Relaxed point defects in Ta2C (P-3m1)

Each is one defect in a periodic cell, named by the atoms that it adds and removes. Nearby atoms may have rearranged, and its site needn't be the most stable one. Unless it was free, the lattice is the bulk crystal's, which may come from another functional.

Cu in place of one Ta atom (C18CuTa35), relaxed in r2SCAN:
54
Lattice="-9.3309 0 0 4.6655 -8.0808 0 0 0 9.8851" pbc="T T T"
C -1.559 -8.074 0.008
C 1.567 -8.074 0.008
C 0.004 -5.391 0.01
C -7.766 -2.688 0.009
C -4.661 -2.701 0.008
C -1.556 -2.688 0.01
Ta -6.2 -3.632 1.25
Ta -7.801 -0.859 1.25
Ta -4.661 -0.895 1.24
Ta -1.597 -6.276 1.25
Ta 1.606 -6.276 1.25
Ta -3.123 -3.633 1.25
Ta 0.005 -3.589 1.256
Ta -1.522 -0.859 1.25
Cu -4.664 -6.284 1.404
Ta -3.114 -7.176 3.68
Ta 0.005 -7.172 3.683
Ta 3.123 -7.176 3.68
Ta -4.661 -4.496 3.68
Ta -1.555 -4.489 3.691
Ta 1.565 -4.489 3.692
Ta -6.223 -1.797 3.683
Ta -3.098 -1.797 3.683
Ta 0.005 -1.787 3.692
C -1.551 -8.077 4.93
C 1.561 -8.078 4.931
C -6.218 -5.384 4.947
C -3.104 -5.384 4.946
C 0.005 -5.385 4.944
C -7.77 -2.691 4.944
C -4.66 -2.692 4.93
C -1.551 -2.691 4.944
C -9.326 0.001 4.946
Ta -4.661 -6.282 6.192
Ta -1.555 -6.284 6.194
Ta 1.565 -6.284 6.194
Ta -6.212 -3.592 6.194
Ta -3.109 -3.593 6.194
Ta 0.005 -3.588 6.195
Ta -7.772 -0.89 6.194
Ta -4.661 -0.895 6.191
Ta -1.549 -0.89 6.194
Ta 0.005 -7.177 8.646
Ta -1.534 -4.477 8.615
Ta 1.543 -4.477 8.615
Ta -6.219 -1.795 8.646
Ta -3.103 -1.794 8.646
Ta 0.004 -1.812 8.615
Ta -3.133 -7.164 8.665
Ta 3.142 -7.165 8.665
Ta -4.661 -4.519 8.665
C -3.065 -5.361 9.853
C 3.076 -5.362 9.855
C 0.005 -0.042 9.855

Cu in place of one C atom (C17CuTa36), relaxed in r2SCAN:
54
Lattice="-9.3309 0 0 4.6655 -8.0808 0 0 0 9.8851" pbc="T T T"
C -3.106 -5.381 0
C 0 -5.387 0.01
C 3.106 -5.381 0
C -1.559 -2.7 0
C 1.559 -2.7 0
C -6.213 0 0
C -3.118 0 0
Cu 0 0 0
Ta -1.565 -6.291 1.25
Ta 1.565 -6.291 1.25
Ta -6.214 -3.588 1.25
Ta -3.117 -3.588 1.25
Ta 0 -3.58 1.25
Ta -4.665 -0.905 1.25
Ta -4.665 -6.151 1.352
Ta -7.66 -0.965 1.352
Ta -1.671 -0.965 1.352
Ta -3.11 -7.183 3.696
Ta 0 -7.191 3.672
Ta 3.11 -7.183 3.696
Ta -4.665 -4.475 3.713
Ta -1.563 -4.485 3.672
Ta 1.563 -4.485 3.672
Ta -6.208 -1.803 3.713
Ta -3.123 -1.803 3.713
Ta 0 -1.796 3.696
C -3.108 -5.384 4.943
C 0 -5.387 4.907
C 3.108 -5.384 4.943
C -1.557 -2.697 4.943
C 1.557 -2.697 4.943
C -6.216 0 4.943
C -3.115 0 4.943
C 0 0 4.943
C -4.665 -2.694 4.978
Ta -4.665 -6.285 6.189
Ta -1.543 -6.278 6.172
Ta 1.543 -6.278 6.172
Ta -6.228 -3.596 6.213
Ta -3.103 -3.596 6.213
Ta 0 -3.606 6.172
Ta -7.776 -0.898 6.189
Ta -4.665 -0.889 6.213
Ta -1.555 -0.898 6.189
Ta -2.995 -7.116 8.533
Ta 2.995 -7.116 8.533
Ta 0 -1.929 8.533
Ta 0 -7.176 8.635
Ta -4.665 -4.5 8.635
Ta -1.549 -4.493 8.635
Ta 1.549 -4.493 8.635
Ta -6.23 -1.79 8.635
Ta -3.101 -1.79 8.635
C -4.665 -2.694 9.875
